Relaxed surfaces of Nd2CuAgPb2 (P3m1)

Miller indices refer to the conventional cell with roughly a = 4.7 Å, c = 7.6 Å. A slab's termination, or an adsorbate's site, needn't be the most stable one. Unless it was free, the lattice is the bulk crystal's, which may come from another functional.

A (10-12) slab (3 Ag, 3 Cu, 6 Nd and 6 Pb atoms), relaxed in RPBE with the first 6 atoms held:
18
Lattice="4.8642 0 0 0 11.4759 0 0 0 22.6865" pbc="T T F"
Cu 0 8.295 10.62
Pb 2.432 3.088 11.194
Nd 0 5.288 11.504
Nd 2.432 10.993 11.468
Ag 0 1.559 11.608
Pb 2.432 7.72 12.066
Pb 0 6.358 8.173
Nd 0 2.732 8.71
Nd 2.432 8.462 8.675
Cu 2.432 0.806 8.758
Ag 2.432 5.12 9.1
Pb 0 10.86 9.106
Cu 2.432 5.361 13.564
Pb 0 0.102 14.249
Nd 0 7.95 14.203
Nd 2.432 2.36 14.397
Ag 2.432 10.032 14.4
Pb 0 4.657 14.867

A (10-12) slab (3 Ag, 3 Cu, 6 Nd and 6 Pb atoms), relaxed in RPBE with the first 10 atoms held:
18
Lattice="4.8642 0 0 0 11.4759 0 0 0 22.6865" pbc="T T F"
Pb 0 6.358 6.923
Nd 2.432 8.462 7.425
Cu 2.432 0.806 7.508
Nd 0 2.732 7.46
Ag 2.432 5.12 7.85
Pb 0 10.86 7.856
Cu 0 8.295 9.37
Pb 2.432 3.088 9.944
Nd 2.432 10.993 10.218
Nd 0 5.288 10.254
Ag 0 1.602 10.592
Pb 2.432 7.705 10.732
Cu 2.432 5.372 12.293
Nd 0 7.964 12.893
Pb 0 0.084 13.149
Ag 2.432 10.025 13.132
Nd 2.432 2.37 13.17
Pb 0 4.675 13.604

A (10-12) slab with C added as an adsorbate (6 Ag, 1 C, 6 Cu, 12 Nd and 12 Pb atoms), relaxed in RPBE with the first 22 atoms held:
37
Lattice="9.7284 0 0 0 11.4759 0 0 0 22.6865" pbc="T T F"
Pb 0 4.657 6.569
Pb 4.864 4.657 6.569
Nd 2.432 2.36 7.039
Nd 7.296 2.36 7.039
Ag 2.432 10.032 7.037
Ag 7.296 10.032 7.037
Pb 0 0.102 7.188
Pb 4.864 0.102 7.188
Nd 0 7.95 7.234
Nd 4.864 7.95 7.234
Cu 2.432 5.361 7.872
Cu 7.296 5.361 7.872
Pb 2.432 7.72 9.37
Pb 7.296 7.72 9.37
Ag 0 1.559 9.828
Ag 4.864 1.559 9.828
Nd 0 5.288 9.932
Nd 4.864 5.288 9.932
Nd 2.432 10.993 9.968
Nd 7.296 10.993 9.968
Pb 2.432 3.088 10.243
Pb 7.296 3.088 10.243
Cu 4.879 8.273 10.835
Cu 9.714 8.274 10.835
Ag 7.296 5.094 12.324
Pb 0.032 10.777 12.326
Pb 4.832 10.777 12.326
Ag 2.432 4.936 12.688
Nd 2.432 8.371 12.749
Cu 7.296 0.366 12.814
Cu 2.432 0.624 12.763
C 2.432 2.58 12.789
Nd 0.064 2.661 12.839
Nd 4.8 2.661 12.839
Nd 7.296 8.417 12.783
Pb 4.872 6.337 13.236
Pb 9.72 6.337 13.235

A (10-12) slab with C added as an adsorbate (6 Ag, 1 C, 6 Cu, 12 Nd and 12 Pb atoms), relaxed in RPBE with the first 20 atoms held:
37
Lattice="9.7284 0 0 0 11.4759 0 0 0 22.6865" pbc="T T F"
Pb 0 6.358 6.923
Pb 4.864 6.358 6.923
Nd 2.432 8.462 7.425
Nd 7.296 8.462 7.425
Cu 2.432 0.806 7.508
Cu 7.296 0.806 7.508
Nd 0 2.732 7.46
Nd 4.864 2.732 7.46
Ag 2.432 5.12 7.85
Ag 7.296 5.12 7.85
Pb 0 10.86 7.856
Pb 4.864 10.86 7.856
Cu 0 8.295 9.37
Cu 4.864 8.295 9.37
Pb 2.432 3.088 9.944
Pb 7.296 3.088 9.944
Nd 2.432 10.993 10.218
Nd 7.296 10.993 10.218
Nd 0 5.288 10.254
Nd 4.864 5.288 10.254
Pb 7.296 7.551 10.534
Ag 0 1.615 10.583
Ag 4.864 1.615 10.583
Pb 2.432 7.729 10.763
Cu 2.432 5.387 12.31
Cu 7.296 5.815 12.865
C 7.296 7.877 12.957
Nd 4.926 7.955 13.047
Nd 9.666 7.955 13.047
Nd 7.296 2.39 13.143
Ag 2.432 10.097 13.134
Pb 4.881 0.131 13.151
Pb 9.712 0.131 13.151
Nd 2.432 2.367 13.163
Ag 7.296 10.108 13.254
Pb 0.014 4.582 13.545
Pb 4.851 4.582 13.545

A (10-12) slab (6 Ag, 6 Cu, 12 Nd and 12 Pb atoms), relaxed in RPBE with the first 22 atoms held:
36
Lattice="9.7284 0 0 0 11.4759 0 0 0 22.6865" pbc="T T F"
Pb 0 4.657 6.569
Pb 4.864 4.657 6.569
Nd 2.432 2.36 7.039
Nd 7.296 2.36 7.039
Ag 2.432 10.032 7.037
Ag 7.296 10.032 7.037
Pb 0 0.102 7.188
Pb 4.864 0.102 7.188
Nd 0 7.95 7.234
Nd 4.864 7.95 7.234
Cu 2.432 5.361 7.872
Cu 7.296 5.361 7.872
Pb 2.432 7.72 9.37
Pb 7.296 7.72 9.37
Ag 0 1.559 9.828
Ag 4.864 1.559 9.828
Nd 0 5.288 9.932
Nd 4.864 5.288 9.932
Nd 2.432 10.993 9.968
Nd 7.296 10.993 9.968
Pb 2.432 3.088 10.243
Pb 7.296 3.088 10.243
Cu 4.866 8.324 10.856
Cu 9.726 8.324 10.856
Ag 2.432 5.138 12.324
Ag 7.296 5.144 12.319
Pb 0.008 10.877 12.347
Pb 4.857 10.877 12.347
Cu 7.296 0.81 12.693
Cu 2.432 0.871 12.665
Nd 4.882 2.746 12.731
Nd 9.711 2.746 12.731
Nd 2.432 8.481 12.779
Nd 7.296 8.49 12.775
Pb 0 6.364 13.265
Pb 4.864 6.364 13.265
